Relaxed structures from a DFT study of these cases:
- (benzene)(1,3-cyclohexadiene)ruthenium adsorbed on amorphous MoO3 with 4.1 OH per nm² (a model of molybdenum's native oxide)
- the reaction Ru(C6H6)(chd) → C12H13Ru* + H* (by C-H scission; Ru(C6H6)(chd) = (benzene)(1,3-cyclohexadiene)ruthenium) on amorphous MoO3 with 4.1 OH per nm² (a model of molybdenum's native oxide)
- the reaction O-H* + Ru(C6H6)(chd) → O-Ru(C6H6)(chd·H)* (Ru(C6H6)(chd) = (benzene)(1,3-cyclohexadiene)ruthenium) on amorphous MoO3 with 4.1 OH per nm² (a model of molybdenum's native oxide)
- the reaction Ru(C6H6)(chd) → Ru(C6H6)* + chd (Ru(C6H6)(chd) = (benzene)(1,3-cyclohexadiene)ruthenium) on amorphous MoO3 with 4.1 OH per nm² (a model of molybdenum's native oxide)
- the reaction O-H* + Ru(C6H6)(chd) → O-Ru(chd)(C6H6·H)* (Ru(C6H6)(chd) = (benzene)(1,3-cyclohexadiene)ruthenium) on amorphous MoO3 with 4.1 OH per nm² (a model of molybdenum's native oxide)

They can include metastable forms and reference structures, such as a clean host or a free molecule. Learned potentials proposed many of the starting structures, and made any amorphous part.

A slab (C12H20Mo24O75Ru), relaxed in r2SCAN+rVV10 with the first 43 atoms held:
132
Lattice="13 0 0 -6.5 11.2583 0 0 0 35" pbc="T T F"
O -2.15 4.494 6
O -0.95 9.185 7.228
O 8.567 1.091 7.396
Mo -2.117 4.834 7.626
O -1.539 6.527 7.747
O 6.435 5.624 7.984
O 9.152 5.327 8.115
O -0.499 4.086 8.322
O 10.257 3.019 8.43
O 5.812 8.746 8.506
O 2.169 2.164 8.592
O 3.189 4.625 8.637
Mo -1.074 8.255 8.609
O 0.763 7.199 8.722
Mo 8.962 1.84 8.828
O 2.924 8.847 8.979
O 7.749 3.328 9.081
Mo 7.602 5.463 9.164
O -2.623 8.65 9.317
O 4.824 2.537 9.488
Mo 2.947 3.269 9.6
O 0.022 9.267 9.84
O 9.829 0.616 9.915
O -0.38 1.605 9.936
O 7.693 7.056 9.885
Mo 1.635 8.255 9.87
Mo -0.29 3.282 9.985
O -5.095 9.765 10.029
O 7.378 1.193 10.089
Mo 6.277 8.704 10.109
O -2.503 11.09 10.23
Mo 6.331 2.698 10.397
O 1.331 3.843 10.587
O 6.424 4.612 10.554
O -1.199 6.78 10.633
O 5.244 7.024 10.683
O 5.21 9.742 10.908
Mo -3.538 9.984 10.949
O 9.081 5.018 10.977
O -1.529 3.874 11.064
O 2.178 7.141 11.236
O 3.85 4.557 11.278
O 2.118 9.838 11.312
O 3.044 2.055 11.458
Mo 9.027 0.251 11.626
O 9.094 2.452 11.692
Mo 4.91 5.76 11.886
O -2.703 8.593 11.982
O 5.966 2.428 12.051
Mo 9.685 4.039 12.268
Mo -1.501 7.234 12.257
O 7.163 8.288 12.369
O -4.086 10.894 12.353
O 10.336 0.197 12.659
O 0.162 7.743 12.77
O 7.565 0.527 12.86
O -2.128 5.746 12.941
O 0.843 1.968 13.021
Mo 2.776 1.684 13.135
O 6.138 5.172 13.081
O 3.889 6.655 13.094
Mo 1.949 7.01 13.2
O 11.114 3.066 13.506
O 4.531 0.747 13.627
O 8.622 4.38 13.609
O 1.42 5.491 13.707
O 3.271 3.103 13.893
Mo 6.287 1.164 13.994
Mo 7.106 8.375 14.103
Mo -0.523 2.21 14.238
O -1.88 8.018 14.47
O 6.561 2.82 14.625
O 2.143 8.046 14.564
O 5.666 9.226 14.662
O -4.489 9.173 14.779
O 11.947 0.684 14.918
Mo 6.773 4.756 14.883
O 7.243 6.723 14.86
O 2.145 0.772 14.954
H 2.812 9.387 15.037
H -2.224 10.733 14.991
O 6.547 0.187 15.34
O 3.285 10.218 15.352
O 0.079 3.188 15.509
H -0.894 4.587 15.805
O 5.37 4.952 15.755
H 8.556 6.828 15.914
O -2.47 10.372 15.867
H 1.619 5.373 15.965
O -1.577 5.245 16.063
Mo -2.452 8.353 16.058
O 8.088 4.558 16.236
Mo 4.849 10.365 16.263
O -3.592 6.837 16.412
Mo -4.402 11.029 16.43
H 2.399 3.078 16.493
O -6.124 10.619 16.637
O 10.271 2.849 16.702
C 2.383 5.232 16.717
Mo 9.87 4.524 16.841
C 2.829 3.921 17.014
H 10.678 1.39 17.138
O -1.162 8.079 17.089
H 2.542 7.339 17.205
O 4.841 9.024 17.276
O 10.904 0.447 17.418
C 2.904 6.343 17.42
O -3.836 9.286 17.406
O 2.427 0.858 17.674
H -4.541 8.735 17.761
C 3.772 3.718 18.048
H -0.278 3.409 18.104
H 4.066 2.71 18.308
H -0.529 5.92 18.272
O 9.867 4.864 18.494
C 3.836 6.132 18.462
C 4.293 4.825 18.757
Ru 2.033 4.855 18.86
C 0.092 3.944 18.972
H 4.197 6.978 19.031
C -0.048 5.361 19.065
H 4.991 4.667 19.569
H 1.185 2.285 19.773
C 0.918 3.324 19.94
C 0.65 5.995 20.119
H 0.692 7.079 20.102
C 0.935 3.806 21.371
C 0.783 5.34 21.474
H 1.861 3.479 21.849
H 0.122 3.306 21.913
H 1.634 5.775 22.002
H -0.104 5.595 22.068

A slab (C12H20Mo24O75Ru), relaxed in r2SCAN+rVV10 with the first 43 atoms held:
132
Lattice="13 0 0 -6.5 11.2583 0 0 0 35" pbc="T T F"
O -2.15 4.494 6
O -0.95 9.185 7.228
O 8.567 1.091 7.396
Mo -2.117 4.834 7.626
O -1.539 6.527 7.747
O 6.435 5.624 7.984
O 9.152 5.327 8.115
O -0.499 4.086 8.322
O 10.257 3.019 8.43
O 5.812 8.746 8.506
O 2.169 2.164 8.592
O 3.189 4.625 8.637
Mo -1.074 8.255 8.609
O 0.763 7.199 8.722
Mo 8.962 1.84 8.828
O 2.924 8.847 8.979
O 7.749 3.328 9.081
Mo 7.602 5.463 9.164
O -2.623 8.65 9.317
O 4.824 2.537 9.488
Mo 2.947 3.269 9.6
O 0.022 9.267 9.84
O 9.829 0.616 9.915
O -0.38 1.605 9.936
O 7.693 7.056 9.885
Mo 1.635 8.255 9.87
Mo -0.29 3.282 9.985
O -5.095 9.765 10.029
O 7.378 1.193 10.089
Mo 6.277 8.704 10.109
O -2.503 11.09 10.23
Mo 6.331 2.698 10.397
O 1.331 3.843 10.587
O 6.424 4.612 10.554
O -1.199 6.78 10.633
O 5.244 7.024 10.683
O 5.21 9.742 10.908
Mo -3.538 9.984 10.949
O 9.081 5.018 10.977
O -1.529 3.874 11.064
O 2.178 7.141 11.236
O 3.85 4.557 11.278
O 2.118 9.838 11.312
O 3.049 2.042 11.431
Mo 9.037 0.252 11.634
O 9.102 2.458 11.699
Mo 4.898 5.769 11.89
O -2.71 8.589 11.982
O 5.977 2.415 12.051
Mo 9.716 4.041 12.248
Mo -1.502 7.241 12.256
O 7.198 8.346 12.371
O -4.084 10.893 12.356
O 10.362 0.202 12.65
O 0.155 7.773 12.759
O 7.614 0.542 12.911
O -2.131 5.752 12.947
O 0.841 1.938 12.989
Mo 2.797 1.664 13.107
O 6.124 5.2 13.093
O 3.868 6.648 13.116
Mo 1.944 7.066 13.205
O 11.114 3.065 13.51
O 4.516 0.751 13.634
O 8.613 4.39 13.61
O 1.409 5.577 13.797
O 3.262 3.099 13.867
Mo 6.303 1.173 14.014
Mo 7.151 8.409 14.107
Mo -0.506 2.196 14.213
O -1.865 8.053 14.466
O 2.171 8.164 14.519
O 6.588 2.83 14.614
O 5.692 9.213 14.712
Mo 6.977 4.75 14.769
O 7.34 6.748 14.802
O -4.456 9.222 14.828
O 11.974 0.681 14.937
O 2.132 0.787 14.945
H 2.832 9.447 15.027
H -2.22 10.797 14.981
H 3.397 4.726 15.125
O 6.491 0.258 15.422
O 3.309 10.256 15.404
O 0.128 3.191 15.451
H -0.825 4.646 15.75
H 8.649 6.835 15.889
O -2.449 10.433 15.865
O 5.713 4.935 15.97
C 3.088 5.04 16.11
O -1.464 5.294 16.116
H 4.224 6.923 16.125
Mo -2.42 8.408 16.056
O 8.331 4.484 16.215
Mo 4.882 10.387 16.293
O -3.537 6.896 16.444
Mo -4.385 11.055 16.419
H 2.244 3.157 16.611
C 3.547 6.282 16.675
O -6.093 10.633 16.667
O 10.501 2.867 16.911
C 2.393 4.176 16.948
Mo 10.01 4.533 16.925
O -1.117 8.166 17.082
H 10.799 1.447 17.227
O 4.881 9.035 17.309
H 7.003 2.851 17.365
O -3.787 9.345 17.439
O 10.965 0.458 17.454
O 2.46 0.917 17.649
H 4.876 1.579 17.64
Ru 4.598 4.604 17.624
H 0.499 4.743 17.583
H -4.5 8.774 17.742
C 1.497 4.68 18.033
C 3.228 6.526 18.002
C 6.272 3.173 18.097
C 5.064 2.475 18.218
H 1.193 6.816 18.297
H 3.738 7.35 18.488
O 9.851 4.966 18.564
C 1.929 6.05 18.577
H 7.448 4.914 18.659
H 1.403 3.941 18.831
C 6.52 4.378 18.822
H 3.104 2.497 19.123
C 4.055 3.008 19.07
C 5.521 4.9 19.65
H 1.957 6.057 19.667
C 4.28 4.204 19.781
H 5.674 5.841 20.161
H 3.493 4.617 20.395

A slab (C12H20Mo24O75Ru), relaxed in r2SCAN+rVV10 with the first 43 atoms held:
132
Lattice="13 0 0 -6.5 11.2583 0 0 0 35" pbc="T T F"
O -2.15 4.494 6
O -0.95 9.185 7.228
O 8.567 1.091 7.396
Mo -2.117 4.834 7.626
O -1.539 6.527 7.747
O 6.435 5.624 7.984
O 9.152 5.327 8.115
O -0.499 4.086 8.322
O 10.257 3.019 8.43
O 5.812 8.746 8.506
O 2.169 2.164 8.592
O 3.189 4.625 8.637
Mo -1.074 8.255 8.609
O 0.763 7.199 8.722
Mo 8.962 1.84 8.828
O 2.924 8.847 8.979
O 7.749 3.328 9.081
Mo 7.602 5.463 9.164
O -2.623 8.65 9.317
O 4.824 2.537 9.488
Mo 2.947 3.269 9.6
O 0.022 9.267 9.84
O 9.829 0.616 9.915
O -0.38 1.605 9.936
O 7.693 7.056 9.885
Mo 1.635 8.255 9.87
Mo -0.29 3.282 9.985
O -5.095 9.765 10.029
O 7.378 1.193 10.089
Mo 6.277 8.704 10.109
O -2.503 11.09 10.23
Mo 6.331 2.698 10.397
O 1.331 3.843 10.587
O 6.424 4.612 10.554
O -1.199 6.78 10.633
O 5.244 7.024 10.683
O 5.21 9.742 10.908
Mo -3.538 9.984 10.949
O 9.081 5.018 10.977
O -1.529 3.874 11.064
O 2.178 7.141 11.236
O 3.85 4.557 11.278
O 2.118 9.838 11.312
O 3.047 2.057 11.454
Mo 9.028 0.25 11.625
O 9.088 2.453 11.696
Mo 4.911 5.76 11.889
O -2.713 8.588 11.98
O 5.966 2.429 12.051
Mo 9.681 4.039 12.27
Mo -1.508 7.233 12.257
O 7.148 8.28 12.387
O -4.085 10.897 12.35
O 10.334 0.198 12.663
O 7.559 0.514 12.848
O 0.154 7.752 12.765
O -2.131 5.745 12.941
O 0.843 1.993 13.002
Mo 2.77 1.692 13.13
O 6.131 5.169 13.092
O 3.895 6.664 13.094
Mo 1.956 7.073 13.2
O 11.1 3.074 13.504
O 4.53 0.759 13.632
O 8.611 4.391 13.606
O 1.457 5.591 13.827
O 3.269 3.109 13.892
Mo 6.294 1.155 13.992
Mo 7.086 8.377 14.12
Mo -0.519 2.233 14.229
O -1.892 8.027 14.465
O 2.19 8.204 14.478
O 6.616 2.8 14.62
O 5.659 9.255 14.669
O -4.5 9.159 14.794
O 11.967 0.709 14.929
O 2.122 0.767 14.917
Mo 6.799 4.747 14.886
O 7.194 6.726 14.896
H 2.831 9.507 14.993
H -2.245 10.763 14.958
O 6.554 0.168 15.33
O 3.296 10.32 15.367
O 0.078 3.22 15.486
H -0.86 4.655 15.836
O 5.375 4.855 15.751
O -2.483 10.402 15.838
H 3.28 6.215 15.861
H 8.542 6.856 15.955
Mo -2.463 8.387 16.049
O -1.571 5.291 16.076
O 8.115 4.58 16.24
H 2.927 3.803 16.311
Mo 4.861 10.412 16.281
O -3.601 6.876 16.439
Mo -4.398 11.072 16.424
C 2.592 5.914 16.637
O -6.116 10.647 16.658
O 10.296 2.887 16.754
C 2.409 4.541 16.909
Mo 9.899 4.561 16.874
O -1.167 8.146 17.078
H 10.712 1.426 17.191
H 2.12 7.94 17.242
O 4.828 9.039 17.254
C 1.951 6.889 17.434
O -3.823 9.344 17.416
O 10.932 0.477 17.458
O 2.444 0.942 17.625
H -4.53 8.801 17.78
H 6.002 6.381 17.91
C 1.595 4.138 17.992
H 1.492 3.085 18.216
H 5.458 3.945 18.175
O 9.882 4.916 18.525
C 1.123 6.49 18.506
C 0.954 5.116 18.793
Ru 3.146 5.53 18.772
C 5.16 4.697 18.898
C 5.987 5.959 18.92
H 7.029 5.694 19.15
H 0.648 7.237 19.126
H 5.408 7.982 19.465
H 0.347 4.811 19.636
C 5.445 6.995 19.926
C 4.386 4.269 20.003
H 4.121 3.228 20.141
C 4.067 6.624 20.432
C 3.787 5.286 20.806
H 6.117 7.071 20.791
H 3.507 7.411 20.925
H 3.065 5.028 21.571

A slab (C12H20Mo24O75Ru), relaxed in r2SCAN+rVV10 with the first 43 atoms held:
132
Lattice="13 0 0 -6.5 11.2583 0 0 0 35" pbc="T T F"
O -2.15 4.494 6
O -0.95 9.185 7.228
O 8.567 1.091 7.396
Mo -2.117 4.834 7.626
O -1.539 6.527 7.747
O 6.435 5.624 7.984
O 9.152 5.327 8.115
O -0.499 4.086 8.322
O 10.257 3.019 8.43
O 5.812 8.746 8.506
O 2.169 2.164 8.592
O 3.189 4.625 8.637
Mo -1.074 8.255 8.609
O 0.763 7.199 8.722
Mo 8.962 1.84 8.828
O 2.924 8.847 8.979
O 7.749 3.328 9.081
Mo 7.602 5.463 9.164
O -2.623 8.65 9.317
O 4.824 2.537 9.488
Mo 2.947 3.269 9.6
O 0.022 9.267 9.84
O 9.829 0.616 9.915
O -0.38 1.605 9.936
O 7.693 7.056 9.885
Mo 1.635 8.255 9.87
Mo -0.29 3.282 9.985
O -5.095 9.765 10.029
O 7.378 1.193 10.089
Mo 6.277 8.704 10.109
O -2.503 11.09 10.23
Mo 6.331 2.698 10.397
O 1.331 3.843 10.587
O 6.424 4.612 10.554
O -1.199 6.78 10.633
O 5.244 7.024 10.683
O 5.21 9.742 10.908
Mo -3.538 9.984 10.949
O 9.081 5.018 10.977
O -1.529 3.874 11.064
O 2.178 7.141 11.236
O 3.85 4.557 11.278
O 2.118 9.838 11.312
O 3.014 2.04 11.401
Mo 9.043 0.252 11.638
O 9.116 2.448 11.692
Mo 4.886 5.777 11.902
O -2.729 8.572 11.994
O 6.004 2.433 12.058
Mo 9.722 4.036 12.243
Mo -1.514 7.235 12.259
O -4.097 10.89 12.347
O 7.188 8.345 12.402
O 10.356 0.189 12.669
O 0.14 7.827 12.729
O 7.614 0.539 12.924
O -2.123 5.727 12.934
O 0.824 1.881 13.03
Mo 2.781 1.675 13.084
O 6.088 5.193 13.123
O 3.847 6.66 13.115
Mo 1.929 7.17 13.192
O 4.527 0.82 13.485
O 11.104 3.047 13.532
O 8.597 4.378 13.589
O 3.209 3.135 13.822
O 1.393 5.734 13.91
Mo 6.259 1.173 13.963
Mo 7.212 8.389 14.14
Mo -0.52 2.176 14.253
O 2.22 8.364 14.397
O -1.842 7.922 14.506
O 6.583 2.801 14.611
Mo 6.999 4.716 14.779
O 7.397 6.714 14.812
O -4.378 9.207 14.808
O 5.779 9.193 14.811
H 3.409 5.016 14.937
O 11.994 0.668 15
O 2.294 0.769 14.96
H 2.957 9.519 15.088
O 6.316 0.209 15.393
O 0.159 3.172 15.468
O 3.44 10.209 15.638
H -1.459 10.759 15.759
H -0.75 4.593 15.886
H 8.686 6.743 15.908
O 5.79 4.9 16.037
C 3.103 5.134 15.965
O -2.312 10.278 16.006
H 2.545 3.054 16.144
H 3.73 7.217 16.072
Mo -2.365 8.28 16.111
O 8.383 4.384 16.178
O -1.443 5.216 16.197
Mo 5.058 10.357 16.44
Mo -4.2 11.024 16.422
O -3.523 6.792 16.496
C 3.311 6.383 16.619
C 2.66 3.997 16.655
O -5.937 10.68 16.679
O 10.543 2.754 16.924
Mo 10.034 4.418 16.953
O -1.051 8.007 17.111
H 10.924 1.41 17.323
H 6.604 2.897 17.437
O -3.806 9.223 17.421
O 5.107 9.005 17.464
O 11.161 0.436 17.595
Ru 4.54 4.767 17.629
H -4.579 8.685 17.62
O 2.698 0.87 17.651
C 2.432 4.104 18.05
H 7.264 5.255 18.035
C 3.103 6.477 17.996
C 6.116 3.403 18.26
H 4.536 1.985 18.491
H 3.326 7.403 18.509
H 2.135 3.22 18.599
C 6.494 4.754 18.605
O 9.818 4.827 18.59
C 2.659 5.325 18.715
C 4.983 2.892 18.889
C 5.694 5.412 19.531
H 5.825 6.484 19.636
H 2.522 5.384 19.786
C 4.642 3.249 20.309
H 3.573 3.114 20.482
C 5.091 4.669 20.692
H 5.134 2.502 20.942
H 4.27 5.239 21.127
H 5.865 4.633 21.468

A slab (C12H20Mo24O75Ru), relaxed in r2SCAN+rVV10 with the first 43 atoms held:
132
Lattice="13 0 0 -6.5 11.2583 0 0 0 35" pbc="T T F"
O -2.15 4.494 6
O -0.95 9.185 7.228
O 8.567 1.091 7.396
Mo -2.117 4.834 7.626
O -1.539 6.527 7.747
O 6.435 5.624 7.984
O 9.152 5.327 8.115
O -0.499 4.086 8.322
O 10.257 3.019 8.43
O 5.812 8.746 8.506
O 2.169 2.164 8.592
O 3.189 4.625 8.637
Mo -1.074 8.255 8.609
O 0.763 7.199 8.722
Mo 8.962 1.84 8.828
O 2.924 8.847 8.979
O 7.749 3.328 9.081
Mo 7.602 5.463 9.164
O -2.623 8.65 9.317
O 4.824 2.537 9.488
Mo 2.947 3.269 9.6
O 0.022 9.267 9.84
O 9.829 0.616 9.915
O -0.38 1.605 9.936
O 7.693 7.056 9.885
Mo 1.635 8.255 9.87
Mo -0.29 3.282 9.985
O -5.095 9.765 10.029
O 7.378 1.193 10.089
Mo 6.277 8.704 10.109
O -2.503 11.09 10.23
Mo 6.331 2.698 10.397
O 1.331 3.843 10.587
O 6.424 4.612 10.554
O -1.199 6.78 10.633
O 5.244 7.024 10.683
O 5.21 9.742 10.908
Mo -3.538 9.984 10.949
O 9.081 5.018 10.977
O -1.529 3.874 11.064
O 2.178 7.141 11.236
O 3.85 4.557 11.278
O 2.118 9.838 11.312
O 2.963 2.057 11.427
Mo 9.042 0.251 11.623
O 9.071 2.446 11.7
Mo 4.875 5.791 11.907
O -2.724 8.559 11.995
O 5.961 2.366 12.057
Mo 9.683 4.041 12.272
Mo -1.502 7.217 12.263
O -4.119 10.86 12.348
O 7.055 8.314 12.509
O 10.36 0.186 12.647
O 0.152 7.819 12.742
O 7.609 0.512 12.934
O -2.077 5.682 12.905
Mo 2.74 1.677 13.12
O 0.767 1.778 13.105
O 6.112 5.214 13.073
O 3.888 6.743 13.098
Mo 2.01 7.347 13.224
O 4.5 0.823 13.422
O 11.064 2.973 13.51
O 8.629 4.415 13.607
Mo 6.215 1.274 13.794
O 3.12 3.131 13.872
O 1.546 6.081 14.233
Mo 7.133 8.352 14.234
O 2.363 8.739 14.179
Mo -0.626 2.054 14.266
O 6.584 2.855 14.547
O -1.88 7.761 14.491
O -4.41 9.119 14.797
Mo 6.741 4.715 14.897
O 7.265 6.702 14.937
O 11.838 0.521 14.992
O 2.451 0.678 14.977
O 5.744 9.219 15.032
O 6.234 0.339 15.403
H 3.052 9.531 15.354
O 0.013 3.007 15.525
H -0.914 10.853 15.541
O 5.321 4.924 15.738
H -0.911 4.419 15.886
O -2.194 10.055 15.947
H 8.555 6.688 16.035
O -1.634 5.049 16.104
Mo -2.367 8.115 16.108
O 3.356 9.965 16.216
O 8.07 4.437 16.275
H 1.577 7.756 16.401
Mo -3.812 10.945 16.412
O -3.585 6.663 16.511
Mo 5.519 10.418 16.614
O 10.195 2.642 16.674
O -5.721 10.77 16.77
H 1.103 11.105 16.812
Mo 9.816 4.334 16.877
H 3.209 7.422 17.001
H 10.868 1.407 17.131
O -1.061 7.746 17.096
C 2.279 7.952 17.212
C 2.538 9.461 17.261
O -3.749 9.105 17.441
O 11.294 0.56 17.536
C 1.318 10.27 17.464
O 3.167 0.751 17.617
H -4.553 8.636 17.686
O 5.361 9.206 17.797
H 3.24 9.518 18.232
H 0.994 6.706 18.405
C 0.39 9.741 18.386
O 9.804 4.569 18.557
C 1.68 7.546 18.553
H -0.555 10.24 18.571
H 9.772 2.057 19.132
H 2.462 7.209 19.239
C 0.894 8.679 19.184
Ru 2.142 10.446 19.411
H 7.354 1.816 19.74
C 9.456 1.286 19.824
H 11.379 0.339 19.918
H 0.305 8.4 20.053
C 8.092 1.151 20.172
C 10.368 0.329 20.299
C 7.685 0.137 21.087
C 3.472 10.558 21.203
H 6.635 0.024 21.329
H 4.191 9.821 21.531
C 2.133 10.487 21.626
H 1.809 9.693 22.285

A slab (C12H20Mo24O75Ru), relaxed in r2SCAN+rVV10 with the first 43 atoms held:
132
Lattice="13 0 0 -6.5 11.2583 0 0 0 35" pbc="T T F"
O -2.15 4.494 6
O -0.95 9.185 7.228
O 8.567 1.091 7.396
Mo -2.117 4.834 7.626
O -1.539 6.527 7.747
O 6.435 5.624 7.984
O 9.152 5.327 8.115
O -0.499 4.086 8.322
O 10.257 3.019 8.43
O 5.812 8.746 8.506
O 2.169 2.164 8.592
O 3.189 4.625 8.637
Mo -1.074 8.255 8.609
O 0.763 7.199 8.722
Mo 8.962 1.84 8.828
O 2.924 8.847 8.979
O 7.749 3.328 9.081
Mo 7.602 5.463 9.164
O -2.623 8.65 9.317
O 4.824 2.537 9.488
Mo 2.947 3.269 9.6
O 0.022 9.267 9.84
O 9.829 0.616 9.915
O -0.38 1.605 9.936
O 7.693 7.056 9.885
Mo 1.635 8.255 9.87
Mo -0.29 3.282 9.985
O -5.095 9.765 10.029
O 7.378 1.193 10.089
Mo 6.277 8.704 10.109
O -2.503 11.09 10.23
Mo 6.331 2.698 10.397
O 1.331 3.843 10.587
O 6.424 4.612 10.554
O -1.199 6.78 10.633
O 5.244 7.024 10.683
O 5.21 9.742 10.908
Mo -3.538 9.984 10.949
O 9.081 5.018 10.977
O -1.529 3.874 11.064
O 2.178 7.141 11.236
O 3.85 4.557 11.278
O 2.118 9.838 11.312
O 3.05 2.058 11.452
Mo 9.026 0.251 11.623
O 9.082 2.453 11.693
Mo 4.913 5.757 11.889
O -2.713 8.587 11.977
O 5.966 2.429 12.051
Mo 9.678 4.038 12.27
Mo -1.506 7.234 12.257
O 7.145 8.269 12.385
O -4.085 10.897 12.351
O 10.334 0.202 12.659
O 0.158 7.749 12.767
O 7.558 0.516 12.851
O -2.131 5.747 12.94
O 0.838 1.987 12.985
Mo 2.766 1.692 13.128
O 6.117 5.157 13.109
O 3.893 6.661 13.091
Mo 1.953 7.057 13.2
O 11.097 3.07 13.495
O 4.527 0.76 13.633
O 8.609 4.391 13.604
O 1.448 5.564 13.796
O 3.258 3.108 13.896
Mo 6.291 1.157 13.993
Mo 7.08 8.37 14.118
Mo -0.522 2.226 14.214
O -1.889 8.037 14.451
O 2.184 8.159 14.506
O 6.609 2.802 14.626
O 5.654 9.251 14.662
O -4.504 9.154 14.789
O 11.963 0.702 14.918
O 2.109 0.768 14.913
Mo 6.79 4.744 14.902
O 7.185 6.724 14.9
H -2.257 10.773 14.943
H 2.825 9.483 14.993
O 6.547 0.168 15.33
O 3.286 10.308 15.343
O 0.082 3.216 15.463
H -0.848 4.665 15.782
O 5.391 4.85 15.808
O -2.493 10.407 15.823
H 3.164 5.959 15.888
H 8.547 6.853 15.944
O -1.559 5.301 16.019
Mo -2.465 8.395 16.032
O 8.132 4.58 16.232
Mo 4.846 10.416 16.263
O -3.59 6.875 16.419
Mo -4.41 11.065 16.415
H 2.936 3.562 16.507
O 10.323 2.892 16.711
C 2.46 5.67 16.655
O -6.128 10.645 16.652
Mo 9.925 4.566 16.839
C 2.343 4.308 17.018
H 1.814 7.697 17.076
O -1.168 8.166 17.063
H 10.709 1.438 17.16
O 4.812 9.051 17.248
C 1.707 6.654 17.343
O 10.913 0.486 17.433
O -3.828 9.339 17.403
O 2.439 0.927 17.621
H -4.53 8.795 17.774
H 5.372 6.605 17.924
C 1.481 3.931 18.072
H 1.432 2.892 18.368
H 5.403 4.152 18.372
C 0.84 6.275 18.392
O 9.946 4.918 18.49
C 0.746 4.918 18.77
Ru 2.921 5.504 18.81
C 4.955 6.195 18.835
H 0.281 7.03 18.928
C 4.964 4.808 19.117
H 3.999 8.057 19.441
H 0.114 4.635 19.602
C 4.167 7.017 19.695
H 4.548 3.274 20.538
C 4.943 4.292 20.536
C 3.482 6.358 20.745
H 5.98 4.214 20.89
H 2.754 6.935 21.306
C 4.12 5.198 21.478
H 3.343 4.62 21.982
H 4.761 5.602 22.272

A slab (C12H20Mo24O75Ru, net moment 2 μB), relaxed in r2SCAN+rVV10 with the first 43 atoms held:
132
Lattice="13 0 0 -6.5 11.2583 0 0 0 35" pbc="T T F"
O -2.15 4.494 6
O -0.95 9.185 7.228
O 8.567 1.091 7.396
Mo -2.117 4.834 7.626
O -1.539 6.527 7.747
O 6.435 5.624 7.984
O 9.152 5.327 8.115
O -0.499 4.086 8.322
O 10.257 3.019 8.43
O 5.812 8.746 8.506
O 2.169 2.164 8.592
O 3.189 4.625 8.637
Mo -1.074 8.255 8.609
O 0.763 7.199 8.722
Mo 8.962 1.84 8.828
O 2.924 8.847 8.979
O 7.749 3.328 9.081
Mo 7.602 5.463 9.164
O -2.623 8.65 9.317
O 4.824 2.537 9.488
Mo 2.947 3.269 9.6
O 0.022 9.267 9.84
O 9.829 0.616 9.915
O -0.38 1.605 9.936
O 7.693 7.056 9.885
Mo 1.635 8.255 9.87
Mo -0.29 3.282 9.985
O -5.095 9.765 10.029
O 7.378 1.193 10.089
Mo 6.277 8.704 10.109
O -2.503 11.09 10.23
Mo 6.331 2.698 10.397
O 1.331 3.843 10.587
O 6.424 4.612 10.554
O -1.199 6.78 10.633
O 5.244 7.024 10.683
O 5.21 9.742 10.908
Mo -3.538 9.984 10.949
O 9.081 5.018 10.977
O -1.529 3.874 11.064
O 2.178 7.141 11.236
O 3.85 4.557 11.278
O 2.118 9.838 11.312
O 3.05 2.036 11.437
Mo 9.033 0.261 11.636
O 9.102 2.437 11.677
Mo 4.896 5.77 11.898
O -2.724 8.581 11.98
O 5.964 2.428 12.051
Mo 9.716 4.031 12.239
Mo -1.508 7.241 12.255
O 7.184 8.345 12.37
O -4.08 10.892 12.36
O 10.343 0.194 12.67
O 0.156 7.78 12.749
O 7.58 0.558 12.884
O 0.839 1.919 12.98
O -2.13 5.758 12.954
Mo 2.781 1.658 13.107
O 6.093 5.172 13.094
O 3.864 6.656 13.108
Mo 1.927 7.063 13.197
O 11.115 3.045 13.509
O 4.516 0.75 13.646
O 8.607 4.366 13.589
O 1.4 5.569 13.777
O 3.256 3.091 13.86
Mo 6.291 1.171 14.021
Mo 7.179 8.409 14.108
Mo -0.511 2.174 14.212
O -1.845 8.073 14.46
O 2.158 8.139 14.525
O 6.566 2.811 14.659
O 5.701 9.178 14.731
Mo 7.012 4.751 14.797
O 7.417 6.764 14.799
O -4.442 9.255 14.792
O 11.978 0.66 14.942
O 2.132 0.795 14.96
H 2.825 9.418 15.041
H -2.21 10.803 14.991
H 3.386 4.756 15.103
O 6.557 0.212 15.386
O 0.135 3.175 15.436
O 3.316 10.22 15.411
H -0.768 4.656 15.701
H 8.696 6.841 15.88
O -2.433 10.44 15.876
O 5.709 5.102 15.963
C 3.069 5.027 16.097
O -1.416 5.301 16.059
Mo -2.379 8.415 16.061
O 8.365 4.489 16.196
H 4.145 6.938 16.165
Mo 4.892 10.343 16.294
O -3.487 6.894 16.437
Mo -4.379 11.048 16.427
H 2.301 3.101 16.56
C 3.482 6.269 16.695
O -6.081 10.605 16.668
O 10.542 2.866 16.836
C 2.418 4.115 16.922
Mo 10.074 4.53 16.876
O -1.066 8.17 17.071
H 10.842 1.4 17.206
H 6.994 2.83 17.265
O 4.882 9.01 17.327
O -3.771 9.326 17.423
O 10.986 0.428 17.456
H 4.874 1.566 17.59
H 0.5 4.605 17.568
Ru 4.579 4.593 17.595
O 2.453 0.893 17.671
H -4.475 8.747 17.733
C 6.28 3.157 18.011
C 1.498 4.561 18.017
C 3.165 6.462 18.03
C 5.077 2.461 18.162
H 1.121 6.676 18.353
O 9.959 4.95 18.519
H 3.651 7.287 18.54
H 7.466 4.896 18.553
C 1.885 5.928 18.601
C 6.548 4.354 18.742
H 1.428 3.799 18.794
H 3.149 2.471 19.136
C 4.095 2.986 19.052
C 5.575 4.872 19.6
H 1.925 5.9 19.691
C 4.341 4.171 19.769
H 5.745 5.807 20.115
H 3.575 4.577 20.414
